Relaxed point defects in TeSe (P1)

Each is one defect in a periodic cell, named by the atoms that it adds and removes. Nearby atoms may have rearranged, and its site needn't be the most stable one. Unless it was free, the lattice is the bulk crystal's, which may come from another functional.

One interstitial Pd atom (PdSe24Te24, charge +2), relaxed in r2SCAN+rVV10:
49
Lattice="10.8462 -3.7906 0.0062 -1.976 -11.4612 0.0257 1.9919 3.6527 -10.9935" pbc="T T T"
Te 4.293 -8.032 -10.916
Te 8.624 -7.803 -10.941
Pd 3.577 -5.539 -10.929
Te 6.788 -3.914 -10.891
Se 2.553 -7.026 -9.257
Se 2.607 0.778 -9.159
Se 9.273 -10.718 -9.133
Se 6.93 -6.997 -9.097
Se 4.936 -3.084 -9.14
Se 9.171 -3.067 -9.116
Se 6.931 0.634 -9.114
Se 11.217 -6.829 -9.046
Te 2.54 -1.149 -7.396
Te 0.522 -4.968 -7.28
Te 9.077 -4.98 -7.295
Te 4.775 -4.944 -7.33
Te 6.912 -1.255 -7.274
Te 11.234 -1.122 -7.308
Te 6.951 -8.865 -7.247
Te 2.704 -9.11 -6.939
Te 4.378 -0.098 -5.401
Te 6.719 -11.609 -5.308
Te 0.131 -7.706 -5.291
Te 8.75 -7.723 -5.341
Te 6.569 -3.956 -5.349
Te 2.306 -3.868 -5.33
Te 10.854 -3.888 -5.34
Te 4.439 -7.791 -5.193
Se 0.571 -2.848 -3.566
Se 5.024 -10.702 -3.472
Se 0.678 -10.622 -3.47
Se 9.25 -10.487 -3.526
Se 7.09 -6.783 -3.479
Se 4.897 -2.998 -3.493
Se 9.182 -2.971 -3.494
Se 2.738 -6.842 -3.373
Se 0.627 -4.519 -1.861
Se 2.652 -0.957 -1.947
Se 5.026 -12.411 -1.772
Se 9.259 -12.188 -1.833
Se 7.18 -8.464 -1.782
Se 4.969 -4.686 -1.797
Se 9.193 -4.695 -1.822
Se 3.142 -8.581 -1.727
Te -0.014 -7.213 -0.12
Te -1.914 -11.46 -0.025
Te 8.889 -7.554 0.007
Te 2.342 -3.755 -0.002
Te 6.668 -3.81 0.006

One interstitial Pd atom (PdSe24Te24, charge +4), loosely relaxed in r2SCAN+rVV10:
49
Lattice="10.8462 -3.7906 0.0062 -1.976 -11.4612 0.0257 1.9919 3.6527 -10.9935" pbc="T T T"
Te 8.736 -7.829 -10.95
Te 2.14 -4.092 -10.954
Te 10.716 -3.937 -10.963
Te 4.354 0.176 -10.972
Te 4.435 -7.758 -10.926
Se 2.671 -6.827 -9.201
Se 6.864 0.665 -9.201
Se 9.181 -10.788 -9.132
Se 7.048 -6.908 -9.111
Se 11.334 -6.949 -9.126
Se 4.621 -3.14 -9.113
Se 9.022 -3.1 -9.148
Se 2.563 0.779 -9.057
Te 4.752 -4.989 -7.29
Te 9.073 -4.999 -7.322
Te 11.183 -1.257 -7.335
Te 2.595 -1.171 -7.306
Te 6.903 -1.24 -7.256
Te 6.986 -8.765 -7.224
Te 2.755 -8.746 -7.192
Te 0.49 -4.993 -7.248
Te 2.318 -3.904 -5.357
Te 10.873 -3.937 -5.363
Te 6.583 -3.84 -5.408
Te 4.478 -0.046 -5.435
Te 6.718 -11.575 -5.272
Te 0.074 -7.784 -5.31
Te 4.626 -7.794 -5.297
Te 8.825 -7.718 -5.285
Se 4.883 -2.722 -3.666
Se 0.728 -10.576 -3.556
Se 0.661 -2.73 -3.62
Se 7.117 -6.801 -3.47
Se 9.179 -2.973 -3.519
Se 5.022 -10.694 -3.449
Se 9.297 -10.711 -3.399
Se 2.564 -7.171 -3.398
Se 5.029 -4.459 -1.978
Se 9.276 -12.483 -1.752
Se 2.639 -9.029 -1.79
Se 7.132 -8.502 -1.812
Se 9.202 -4.684 -1.829
Se 0.687 -4.389 -1.824
Se 2.764 -0.787 -1.844
Se 5.063 -12.408 -1.739
Pd 2.777 -5.718 -1.376
Te 4.2 -7.619 -0.118
Te 6.641 -3.799 -0.014
Te 0.014 -0.013 -0.009

One interstitial Pd atom (PdSe24Te24), relaxed in r2SCAN+rVV10:
49
Lattice="10.8462 -3.7906 0.0062 -1.976 -11.4612 0.0257 1.9919 3.6527 -10.9935" pbc="T T T"
Te 6.539 -3.976 -10.937
Se 2.757 -6.987 -9.318
Se 9.264 -10.752 -9.152
Se 6.995 -6.977 -9.15
Se 11.321 -6.736 -9.211
Se 2.577 0.727 -9.191
Se 6.914 0.699 -9.156
Se 4.819 -3.078 -9.143
Se 9.132 -3.07 -9.132
Te 2.727 -8.801 -7.393
Te 0.374 -4.834 -7.376
Te 2.571 -1.136 -7.354
Te 6.999 -8.823 -7.293
Te 4.765 -4.966 -7.305
Te 9.084 -4.965 -7.307
Te 6.894 -1.181 -7.314
Te 11.213 -1.165 -7.335
Pd 2.363 -6.353 -6.316
Te 10.883 -3.915 -5.351
Te 4.362 -0.137 -5.377
Te 6.699 -11.592 -5.333
Te 0.092 -7.698 -5.316
Te 8.718 -7.719 -5.308
Te 6.562 -3.935 -5.327
Te 2.165 -3.805 -5.301
Te 4.411 -7.768 -5.236
Se 0.699 -10.672 -3.499
Se 5.009 -10.71 -3.47
Se 7.04 -6.808 -3.458
Se 4.892 -2.979 -3.486
Se 9.205 -2.954 -3.509
Se 9.249 -10.577 -3.425
Se 2.749 -6.818 -3.351
Se 0.444 -2.938 -3.448
Se 2.685 -0.961 -1.903
Se 5.118 -12.418 -1.805
Se 9.374 -12.269 -1.766
Se 7.12 -8.515 -1.787
Se 0.588 -4.673 -1.809
Se 4.941 -4.684 -1.802
Se 9.203 -4.667 -1.834
Se 2.856 -8.527 -1.701
Te 2.44 -11.581 -0.098
Te 0.084 -0.034 -0.051
Te 6.75 -11.459 0.02
Te 0.212 -7.575 0.013
Te 8.811 -7.598 -0.002
Te 2.303 -3.8 -0.029
Te 6.643 -3.802 -0.011

One interstitial Pd atom (PdSe24Te24, charge +1, atomic moments summing to 0.7 μB), relaxed in r2SCAN+rVV10:
49
Lattice="10.8462 -3.7906 0.0062 -1.976 -11.4612 0.0257 1.9919 3.6527 -10.9935" pbc="T T T"
Te 8.651 -7.808 -10.955
Te 10.874 -3.898 -10.966
Te 8.631 -0.152 -10.974
Te 4.309 -0.135 -10.973
Te 4.332 -8.014 -10.944
Pd 3.623 -5.501 -10.948
Te 6.763 -3.908 -10.916
Se 2.619 -6.994 -9.219
Se 9.275 -10.731 -9.125
Se 6.952 -6.987 -9.11
Se 4.921 -3.083 -9.144
Se 9.159 -3.057 -9.105
Se 2.609 0.749 -9.123
Se 6.902 0.655 -9.104
Se 11.16 -6.827 -9.032
Te 6.96 -8.849 -7.258
Te 0.473 -4.993 -7.282
Te 4.779 -4.955 -7.325
Te 9.083 -4.974 -7.282
Te 2.565 -1.184 -7.336
Te 6.892 -1.242 -7.275
Te 11.244 -1.129 -7.303
Te 2.681 -8.935 -7.071
Te 4.371 -0.186 -5.354
Te 6.718 -11.612 -5.311
Te 0.175 -7.73 -5.305
Te 4.438 -7.735 -5.264
Te 8.756 -7.715 -5.339
Te 2.261 -3.914 -5.342
Te 6.547 -3.936 -5.335
Te 10.876 -3.907 -5.333
Se 0.713 -10.703 -3.455
Se 5.022 -10.7 -3.48
Se 9.258 -10.488 -3.539
Se 7.103 -6.756 -3.47
Se 4.863 -2.981 -3.49
Se 9.194 -2.993 -3.489
Se 0.558 -2.891 -3.549
Se 2.76 -6.78 -3.418
Se 9.259 -12.188 -1.859
Se 2.646 -1.013 -1.889
Se 5.04 -12.404 -1.792
Se 3.154 -8.533 -1.788
Se 7.186 -8.439 -1.782
Se 4.955 -4.685 -1.787
Se 9.22 -4.7 -1.804
Se 0.599 -4.56 -1.842
Te -0.054 -7.254 -0.096
Te -1.891 -11.461 -0.006

One interstitial Pd atom (PdSe24Te24, charge +3, atomic moments summing to 0.7 μB), loosely relaxed in r2SCAN+rVV10:
49
Lattice="10.8462 -3.7906 0.0062 -1.976 -11.4612 0.0257 1.9919 3.6527 -10.9935" pbc="T T T"
Te 2.076 3.618 -10.984
Te 1.859 -4.382 -10.827
Se 5.091 -3.14 -9.164
Se 6.916 0.773 -9.163
Se 9.256 -10.728 -9.135
Se 2.715 -7.028 -9.144
Se 6.976 -6.952 -9.149
Se 11.131 -6.913 -9.117
Se 9.156 -3.167 -9.106
Se 2.47 0.774 -9.096
Te 2.617 -1.215 -7.352
Te 2.693 -8.872 -7.269
Te 6.983 -8.836 -7.278
Te 4.726 -5.141 -7.261
Te 9.057 -5.139 -7.34
Te 0.432 -5.011 -7.256
Te 6.917 -1.082 -7.316
Te 11.23 -1.07 -7.237
Te 4.512 -7.744 -5.38
Te 6.521 -3.983 -5.369
Te 2.24 -3.804 -5.419
Te 4.405 -0.137 -5.371
Te 6.64 -11.509 -5.261
Te 0.265 -7.711 -5.312
Te 8.742 -7.716 -5.329
Te 10.97 -4.035 -5.346
Se 0.533 -2.468 -3.925
Se 0.719 -10.639 -3.5
Se 9.419 -10.526 -3.454
Se 2.838 -6.702 -3.548
Se 7.074 -6.73 -3.48
Se 9.2 -3.11 -3.487
Se 4.888 -2.979 -3.536
Se 4.885 -10.658 -3.439
Se 9.222 -12.313 -1.923
Se 2.74 -0.882 -1.884
Se 4.987 -12.433 -1.822
Se 7.196 -8.478 -1.837
Se 9.238 -4.763 -1.791
Se 4.936 -4.628 -1.815
Se 2.892 -8.239 -1.729
Se 0.533 -4.685 -1.725
Pd 1.744 -6.285 -0.239
Te 2.436 -11.467 -0.035
Te 6.64 -11.507 -0.01
Te 8.912 -7.656 -0.005
Te 4.891 -7.581 0.016
Te 6.623 -3.793 -0.007
Te 2.167 -3.684 -0.034
